Relaxed structures from a DFT study of Co on Ge's site at the 90° Shockley partial in Ge (Fd-3m)

They can include metastable forms and reference structures, such as a clean host or a free molecule. Learned potentials proposed many of the starting structures, and made any amorphous part.

The defect in the perfect supercell (CoGe575, net moment 1 μB), relaxed in r2SCAN:
576
Lattice="20.8635 -19.6703 0 20.8635 19.6703 0 0 0 16.0607" pbc="T T T"
Ge 20.862 -17.216 -0.001
Ge 23.181 -16.395 0
Ge 16.227 -13.938 -0.001
Ge 23.182 -13.937 0.001
Ge 18.546 -13.117 0
Ge 25.501 -13.116 0.003
Ge 11.591 -10.658 -0.001
Ge 18.546 -10.658 0.001
Ge 25.501 -10.658 0.004
Ge 13.909 -9.838 0
Ge 20.865 -9.837 0.002
Ge 27.821 -9.837 0.005
Ge 13.91 -7.379 0
Ge 20.867 -7.378 0.002
Ge 27.822 -7.38 0.009
Ge 9.272 -6.559 -0.001
Ge 16.228 -6.558 0.001
Ge 23.186 -6.558 0.003
Ge 9.272 -4.1 0
Ge 16.228 -4.099 0.001
Ge 23.185 -4.1 0.002
Ge 30.147 -4.112 0.005
Ge 4.634 -3.281 -0.001
Ge 11.59 -3.28 0
Ge 18.546 -3.279 0.001
Ge 25.504 -3.283 0.001
Ge 4.635 -0.823 0
Ge 11.591 -0.82 0.001
Ge 18.546 -0.819 0.001
Ge 25.502 -0.824 0.001
Ge 6.953 -0.002 0.001
Ge 13.908 0 0.001
Ge 20.864 -0.001 0.001
Ge 27.821 -0.006 -0.001
Ge 6.954 2.457 0.002
Ge 13.908 2.461 0.002
Ge 20.863 2.458 0
Ge 27.819 2.452 -0.001
Ge 9.272 3.277 0.002
Ge 16.225 3.283 0
Ge 23.181 3.277 0
Ge 9.273 5.737 0.004
Ge 16.222 5.745 -0.001
Ge 23.18 5.735 -0.001
Ge 11.59 6.556 0.005
Ge 18.542 6.561 -0.001
Ge 25.498 6.554 -0.001
Ge 32.454 6.552 -0.002
Ge 11.595 9.015 0.002
Ge 27.817 9.831 -0.002
Ge 13.899 9.869 0.003
Ge 27.817 12.29 -0.002
Ge 19.703 -16.395 2.007
Ge 19.705 -13.937 2.008
Ge 26.66 -13.936 2.011
Ge 15.068 -13.118 2.006
Ge 22.023 -13.116 2.009
Ge 15.069 -10.658 2.007
Ge 22.024 -10.657 2.01
Ge 28.981 -10.655 2.013
Ge 10.432 -9.839 2.006
Ge 17.387 -9.837 2.008
Ge 24.343 -9.837 2.011
Ge 10.433 -7.379 2.007
Ge 17.388 -7.378 2.009
Ge 24.343 -7.379 2.012
Ge 31.294 -7.37 2.02
Ge 12.75 -6.559 2.007
Ge 19.706 -6.558 2.01
Ge 26.661 -6.559 2.015
Ge 33.621 -6.575 2.01
Ge 5.794 -4.101 2.006
Ge 12.75 -4.099 2.008
Ge 19.706 -4.098 2.009
Ge 26.663 -4.102 2.01
Ge 33.605 -4.114 2.001
Ge 8.112 -3.281 2.007
Ge 15.068 -3.279 2.008
Ge 22.024 -3.28 2.009
Ge 28.982 -3.285 2.007
Ge 35.923 -3.29 1.997
Ge 1.155 -0.824 2.006
Ge 8.113 -0.822 2.008
Ge 15.068 -0.82 2.009
Ge 22.024 -0.821 2.009
Ge 28.979 -0.827 2.007
Ge 35.93 -0.831 2.004
Ge 3.474 -0.004 2.007
Ge 10.431 -0.001 2.009
Ge 17.386 0.001 2.008
Ge 24.342 -0.003 2.008
Ge 31.299 -0.017 2
Ge 38.246 -0.006 2.005
Ge 31.298 2.447 2.002
Ge 3.476 2.455 2.008
Ge 10.431 2.458 2.01
Ge 17.385 2.461 2.007
Ge 24.341 2.456 2.008
Ge 38.249 2.453 2.006
Ge 5.794 3.276 2.009
Ge 12.749 3.278 2.01
Ge 19.704 3.279 2.008
Ge 26.659 3.274 2.006
Ge 33.614 3.271 2.005
Ge 12.749 5.737 2.011
Ge 19.702 5.738 2.006
Ge 26.658 5.733 2.006
Ge 33.614 5.732 2.005
Ge 8.113 6.556 2.011
Ge 15.064 6.561 2.007
Ge 22.02 6.556 2.006
Ge 28.977 6.552 2.006
Ge 15.059 9.023 2.006
Ge 22.019 9.015 2.004
Ge 28.977 9.011 2.006
Ge 10.434 9.839 2.009
Ge 17.377 9.837 2.004
Ge 24.337 9.833 2.005
Ge 17.357 12.294 1.987
Ge 24.337 12.291 2.004
Ge 19.685 13.111 1.996
Ge 26.656 13.11 2.005
Ge 19.697 15.568 2.002
Ge 22.017 16.388 2.004
Ge 20.863 -17.215 4.015
Ge 23.181 -16.395 4.016
Ge 16.228 -13.937 4.014
Ge 23.182 -13.936 4.017
Ge 18.546 -13.116 4.015
Ge 25.5 -13.116 4.018
Ge 11.592 -10.658 4.014
Ge 18.547 -10.657 4.016
Ge 25.502 -10.657 4.019
Ge 13.91 -9.838 4.015
Ge 20.865 -9.837 4.017
Ge 27.819 -9.837 4.02
Ge 13.911 -7.378 4.016
Ge 20.865 -7.378 4.018
Ge 27.818 -7.378 4.024
Ge 9.272 -6.56 4.014
Ge 16.229 -6.558 4.017
Ge 23.183 -6.558 4.02
Ge 30.134 -6.561 4.026
Ge 9.272 -4.101 4.015
Ge 16.228 -4.098 4.017
Ge 23.184 -4.1 4.018
Ge 30.137 -4.102 4.018
Ge 37.085 -4.101 4.007
Ge 4.633 -3.282 4.013
Ge 11.59 -3.28 4.015
Ge 18.546 -3.278 4.017
Ge 25.502 -3.281 4.017
Ge 32.456 -3.284 4.009
Ge 4.635 -0.823 4.015
Ge 11.59 -0.821 4.017
Ge 18.545 -0.818 4.017
Ge 25.502 -0.823 4.016
Ge 32.454 -0.827 4.013
Ge 39.407 -0.824 4.012
Ge 6.953 -0.002 4.016
Ge 13.908 -0.001 4.017
Ge 20.864 -0.001 4.016
Ge 27.82 -0.005 4.015
Ge 34.772 -0.006 4.011
Ge 6.954 2.456 4.017
Ge 13.908 2.459 4.018
Ge 20.863 2.458 4.015
Ge 27.819 2.454 4.014
Ge 34.773 2.453 4.013
Ge 9.272 3.277 4.018
Ge 16.226 3.28 4.015
Ge 23.182 3.277 4.015
Ge 30.138 3.27 4.011
Ge 37.09 3.275 4.013
Ge 9.273 5.736 4.019
Ge 16.225 5.739 4.015
Ge 23.18 5.735 4.014
Ge 30.138 5.73 4.012
Ge 11.59 6.558 4.019
Ge 18.542 6.558 4.013
Ge 25.499 6.554 4.014
Ge 32.455 6.552 4.013
Ge 11.589 9.017 4.018
Ge 18.541 9.017 4.012
Ge 25.498 9.012 4.013
Ge 13.908 9.834 4.019
Ge 20.859 9.834 4.011
Ge 27.817 9.831 4.013
Ge 13.905 12.291 4.022
Ge 20.853 12.292 4.006
Ge 27.817 12.29 4.013
Ge 16.221 13.11 4.008
Ge 23.174 13.111 4.008
Ge 23.178 15.569 4.012
Ge 18.54 16.387 4.011
Ge 20.861 19.667 4.014
Ge 19.704 -16.395 6.022
Ge 19.705 -13.936 6.023
Ge 26.661 -13.935 6.025
Ge 15.069 -13.116 6.022
Ge 22.023 -13.115 6.024
Ge 15.069 -10.657 6.023
Ge 22.025 -10.657 6.025
Ge 28.98 -10.654 6.028
Ge 17.388 -9.836 6.024
Ge 24.343 -9.837 6.027
Ge 10.431 -7.38 6.022
Ge 17.389 -7.378 6.025
Ge 24.343 -7.379 6.028
Ge 31.296 -7.376 6.033
Ge 12.75 -6.559 6.023
Ge 19.708 -6.557 6.027
Ge 26.66 -6.559 6.031
Ge 33.613 -6.559 6.022
Ge 5.794 -4.101 6.021
Ge 12.75 -4.1 6.024
Ge 19.706 -4.098 6.025
Ge 26.661 -4.101 6.026
Ge 33.611 -4.101 6.018
Ge 8.112 -3.281 6.022
Ge 15.068 -3.279 6.024
Ge 22.025 -3.28 6.025
Ge 28.98 -3.282 6.025
Ge 35.93 -3.284 6.018
Ge 1.158 -0.822 6.021
Ge 8.113 -0.822 6.023
Ge 15.068 -0.82 6.025
Ge 22.024 -0.821 6.024
Ge 28.978 -0.824 6.024
Ge 35.93 -0.825 6.019
Ge 3.476 -0.002 6.022
Ge 10.431 -0.001 6.024
Ge 17.385 0.002 6.025
Ge 24.343 -0.003 6.024
Ge 31.296 -0.003 6.02
Ge 38.248 -0.004 6.02
Ge 3.478 2.456 6.023
Ge 10.431 2.458 6.025
Ge 17.385 2.462 6.025
Ge 24.341 2.456 6.023
Ge 31.296 2.454 6.021
Ge 38.25 2.455 6.021
Ge 5.795 3.277 6.024
Ge 12.749 3.279 6.025
Ge 19.704 3.279 6.023
Ge 26.66 3.274 6.022
Ge 33.614 3.275 6.02
Ge 12.749 5.738 6.027
Ge 19.702 5.737 6.022
Ge 26.659 5.733 6.022
Ge 33.615 5.733 6.021
Ge 28.978 6.55 6.021
Ge 8.115 6.557 6.026
Ge 15.067 6.556 6.025
Ge 22.021 6.556 6.021
Ge 15.066 9.013 6.026
Ge 22.02 9.014 6.02
Ge 28.977 9.01 6.021
Ge 10.434 9.835 6.029
Ge 17.383 9.835 6.021
Ge 24.338 9.833 6.02
Ge 31.295 9.831 6.021
Ge 17.386 12.293 6.015
Ge 24.337 12.291 6.017
Ge 19.702 13.112 6.017
Ge 26.656 13.11 6.019
Ge 19.701 15.57 6.018
Ge 22.02 16.39 6.02
Ge 20.864 -17.214 8.029
Ge 23.182 -16.393 8.03
Ge 16.229 -13.936 8.029
Ge 23.184 -13.935 8.031
Ge 18.547 -13.115 8.03
Ge 25.502 -13.114 8.033
Ge 11.591 -10.658 8.03
Ge 18.548 -10.656 8.032
Ge 25.504 -10.656 8.034
Ge 13.909 -9.838 8.03
Ge 20.866 -9.836 8.033
Ge 27.822 -9.836 8.037
Ge 13.91 -7.378 8.031
Ge 20.869 -7.378 8.036
Ge 27.824 -7.377 8.038
Ge 9.27 -6.56 8.029
Ge 16.228 -6.558 8.032
Ge 23.189 -6.558 8.038
Ge 30.143 -6.56 8.044
Ge 9.272 -4.101 8.03
Ge 16.228 -4.099 8.032
Ge 23.185 -4.1 8.034
Ge 30.14 -4.101 8.033
Ge 37.088 -4.1 8.028
Ge 4.635 -3.281 8.029
Ge 11.59 -3.28 8.031
Ge 18.546 -3.278 8.033
Ge 25.503 -3.282 8.034
Ge 32.457 -3.281 8.027
Ge 4.636 -0.822 8.03
Ge 11.59 -0.82 8.032
Ge 18.546 -0.819 8.032
Ge 25.502 -0.823 8.033
Ge 32.455 -0.824 8.027
Ge 39.408 -0.823 8.028
Ge -0.001 -0.002 8.028
Ge 6.954 -0.001 8.031
Ge 13.908 0.001 8.033
Ge 20.864 0 8.032
Ge 27.82 -0.005 8.032
Ge 34.773 -0.004 8.028
Ge 6.955 2.458 8.032
Ge 13.908 2.461 8.034
Ge 20.863 2.458 8.031
Ge 27.819 2.454 8.031
Ge 34.774 2.454 8.027
Ge 9.273 3.279 8.032
Ge 16.225 3.282 8.034
Ge 23.182 3.277 8.031
Ge 30.137 3.272 8.03
Ge 37.091 3.276 8.028
Ge 9.275 5.738 8.034
Ge 16.224 5.742 8.035
Ge 23.18 5.735 8.03
Ge 30.137 5.732 8.03
Ge 11.592 6.561 8.035
Ge 18.543 6.558 8.03
Ge 25.499 6.554 8.029
Ge 32.455 6.553 8.029
Ge 11.591 9.02 8.039
Ge 18.542 9.016 8.03
Ge 25.498 9.012 8.029
Ge 13.91 9.838 8.033
Ge 20.86 9.834 8.028
Ge 27.817 9.831 8.029
Ge 13.91 12.295 8.021
Ge 20.864 12.292 8.025
Ge 27.815 12.29 8.028
Ge 16.227 13.111 8.021
Ge 23.181 13.112 8.026
Ge 23.181 15.57 8.027
Ge 18.542 16.389 8.027
Ge 19.705 -16.394 10.037
Ge 19.707 -13.935 10.038
Ge 26.662 -13.933 10.04
Ge 15.069 -13.117 10.037
Ge 22.025 -13.114 10.039
Ge 15.069 -10.658 10.038
Ge 22.026 -10.656 10.04
Ge 28.986 -10.652 10.043
Ge 17.387 -9.837 10.039
Ge 24.346 -9.836 10.042
Ge 10.431 -7.379 10.038
Ge 17.388 -7.378 10.04
Ge 24.354 -7.378 10.047
Ge 12.749 -6.559 10.038
Ge 19.706 -6.558 10.041
Ge 33.64 -6.568 10.036
Ge 5.794 -4.101 10.037
Ge 12.75 -4.099 10.039
Ge 19.706 -4.098 10.04
Ge 26.666 -4.102 10.042
Ge 33.609 -4.108 10.032
Ge 8.112 -3.28 10.038
Ge 15.067 -3.279 10.04
Ge 22.025 -3.28 10.041
Ge 28.985 -3.286 10.044
Ge 35.928 -3.286 10.038
Ge 1.159 -0.822 10.036
Ge 8.114 -0.821 10.039
Ge 15.068 -0.819 10.04
Ge 22.024 -0.821 10.04
Ge 28.981 -0.827 10.04
Ge 35.932 -0.827 10.034
Ge 3.477 -0.001 10.037
Ge 10.431 0 10.04
Ge 17.385 0.001 10.04
Ge 24.342 -0.003 10.04
Ge 31.299 -0.011 10.038
Ge 38.248 -0.003 10.035
Ge 3.478 2.457 10.038
Ge 10.432 2.461 10.04
Ge 17.385 2.461 10.041
Ge 24.341 2.456 10.039
Ge 31.298 2.451 10.039
Ge 38.251 2.455 10.035
Ge 5.796 3.278 10.039
Ge 12.75 3.282 10.041
Ge 19.704 3.279 10.039
Ge 26.659 3.275 10.038
Ge 33.614 3.273 10.035
Ge 12.75 5.744 10.044
Ge 19.702 5.738 10.039
Ge 26.658 5.733 10.037
Ge 33.614 5.733 10.037
Ge 8.116 6.559 10.041
Ge 15.064 6.57 10.044
Ge 22.02 6.556 10.037
Ge 28.977 6.552 10.037
Ge 22.019 9.015 10.037
Ge 28.977 9.011 10.037
Ge 10.439 9.844 10.049
Ge 17.381 9.839 10.035
Ge 24.338 9.833 10.036
Ge 31.295 9.832 10.037
Ge 17.386 12.296 10.03
Ge 24.337 12.291 10.036
Ge 19.703 13.112 10.031
Ge 26.656 13.11 10.037
Ge 19.703 15.57 10.034
Ge 22.021 16.39 10.035
Ge 31.313 -7.366 10.053
Ge 26.678 -6.559 10.051
Ge 15.059 9.034 10.051
Ge 20.864 -17.213 12.045
Ge 23.183 -16.393 12.046
Ge 16.228 -13.937 12.045
Ge 23.185 -13.934 12.047
Ge 18.547 -13.116 12.045
Ge 25.504 -13.113 12.048
Ge 11.591 -10.658 12.045
Ge 18.547 -10.657 12.046
Ge 25.506 -10.654 12.05
Ge 13.909 -9.838 12.045
Ge 20.866 -9.837 12.047
Ge 13.909 -7.379 12.046
Ge 20.867 -7.378 12.048
Ge 9.271 -6.559 12.045
Ge 16.227 -6.558 12.047
Ge 23.187 -6.558 12.05
Ge 9.272 -4.1 12.046
Ge 16.228 -4.099 12.047
Ge 23.186 -4.1 12.048
Ge 30.151 -4.109 12.048
Ge 37.091 -4.109 12.043
Ge 4.635 -3.281 12.044
Ge 11.59 -3.28 12.046
Ge 18.545 -3.279 12.047
Ge 25.505 -3.283 12.05
Ge 4.636 -0.821 12.045
Ge 11.591 -0.82 12.047
Ge 18.546 -0.819 12.047
Ge 25.503 -0.824 12.047
Ge 32.461 -0.834 12.046
Ge 39.408 -0.823 12.042
Ge 0 -0.002 12.043
Ge 6.955 -0.001 12.046
Ge 13.908 0.001 12.047
Ge 20.864 -0.001 12.047
Ge 27.821 -0.006 12.047
Ge 34.773 -0.007 12.041
Ge 6.956 2.459 12.047
Ge 13.909 2.461 12.048
Ge 20.863 2.458 12.047
Ge 27.819 2.453 12.046
Ge 34.773 2.454 12.043
Ge 9.274 3.282 12.048
Ge 16.225 3.284 12.048
Ge 23.181 3.277 12.046
Ge 30.137 3.27 12.045
Ge 37.091 3.274 12.043
Ge 9.277 5.743 12.049
Ge 16.223 5.745 12.049
Ge 23.18 5.736 12.045
Ge 30.137 5.731 12.045
Ge 18.542 6.562 12.046
Ge 25.498 6.554 12.045
Ge 32.454 6.552 12.044
Ge 18.537 9.02 12.047
Ge 25.498 9.013 12.044
Ge 20.857 9.835 12.044
Ge 27.816 9.832 12.044
Ge 20.855 12.294 12.043
Ge 27.817 12.291 12.045
Ge 16.198 13.102 12.025
Ge 23.175 13.111 12.044
Ge 23.179 15.57 12.043
Ge 18.543 16.389 12.04
Ge 27.828 -9.833 12.052
Ge 27.85 -7.376 12.063
Ge 30.19 -6.567 12.091
Ge 32.474 -3.302 12.059
Ge 11.594 6.569 12.051
Ge 11.602 9.033 12.06
Ge 13.904 9.899 12.052
Ge 13.838 12.386 12.132
Co 33.624 -6.567 14.047
Ge 33.617 -4.245 14.033
Ge 35.907 -3.306 14.042
Ge 35.924 -0.836 14.047
Ge 38.245 -0.013 14.049
Ge 17.357 12.304 14.043
Ge 19.686 13.111 14.049
Ge 19.698 15.569 14.049
Ge 19.703 -16.398 14.052
Ge 19.704 -13.938 14.053
Ge 26.663 -13.93 14.056
Ge 15.068 -13.118 14.052
Ge 22.023 -13.117 14.054
Ge 15.069 -10.658 14.053
Ge 22.024 -10.657 14.055
Ge 28.988 -10.645 14.06
Ge 17.387 -9.837 14.054
Ge 24.344 -9.837 14.057
Ge 31.309 -9.805 14.064
Ge 10.432 -7.379 14.053
Ge 17.388 -7.378 14.054
Ge 24.348 -7.379 14.056
Ge 31.432 -7.331 14.102
Ge 12.749 -6.559 14.053
Ge 19.706 -6.558 14.055
Ge 26.67 -6.56 14.059
Ge 5.794 -4.101 14.052
Ge 12.75 -4.099 14.054
Ge 19.706 -4.099 14.055
Ge 26.668 -4.101 14.056
Ge 8.112 -3.28 14.053
Ge 15.068 -3.279 14.054
Ge 22.024 -3.28 14.055
Ge 28.99 -3.291 14.056
Ge 1.157 -0.822 14.051
Ge 8.113 -0.821 14.054
Ge 15.068 -0.819 14.055
Ge 22.024 -0.822 14.054
Ge 28.98 -0.831 14.054
Ge 3.477 -0.002 14.053
Ge 10.431 0 14.054
Ge 17.386 0.002 14.054
Ge 24.342 -0.003 14.054
Ge 31.299 -0.014 14.051
Ge 31.298 2.449 14.052
Ge 3.478 2.458 14.053
Ge 10.432 2.46 14.055
Ge 17.385 2.462 14.054
Ge 24.341 2.456 14.053
Ge 38.246 2.45 14.051
Ge 5.798 3.279 14.055
Ge 12.749 3.281 14.055
Ge 19.703 3.28 14.054
Ge 26.659 3.275 14.053
Ge 33.614 3.271 14.051
Ge 12.749 5.743 14.056
Ge 19.701 5.739 14.053
Ge 26.658 5.733 14.052
Ge 33.614 5.732 14.052
Ge 8.121 6.562 14.057
Ge 15.062 6.573 14.054
Ge 22.02 6.557 14.052
Ge 28.977 6.552 14.052
Ge 15.048 9.039 14.053
Ge 22.018 9.016 14.051
Ge 28.977 9.011 14.052
Ge 17.372 9.844 14.051
Ge 24.337 9.833 14.052
Ge 31.295 9.832 14.052
Ge 24.337 12.292 14.051
Ge 26.656 13.111 14.052
Ge 22.018 16.389 14.05
Ge 37.078 -4.112 16.047
Ge 32.475 -3.32 16.026
Ge 13.786 12.341 15.978
Ge 16.158 13.1 16.039
Ge 30.148 -6.571 16.058
Ge 32.46 -0.847 16.051
Ge 39.404 -0.827 16.057
Ge 34.771 -0.013 16.055
Ge 34.772 2.45 16.057
Ge 30.137 3.27 16.059
Ge 37.09 3.271 16.059
Ge 30.137 5.731 16.059
Ge 18.536 9.02 16.055
Ge 25.498 9.013 16.059
Ge 20.856 9.835 16.058
Ge 20.853 12.293 16.054
Ge 23.174 13.111 16.057
Ge 23.178 15.569 16.058
Ge 18.535 16.384 16.055
Ge 20.86 19.665 16.059
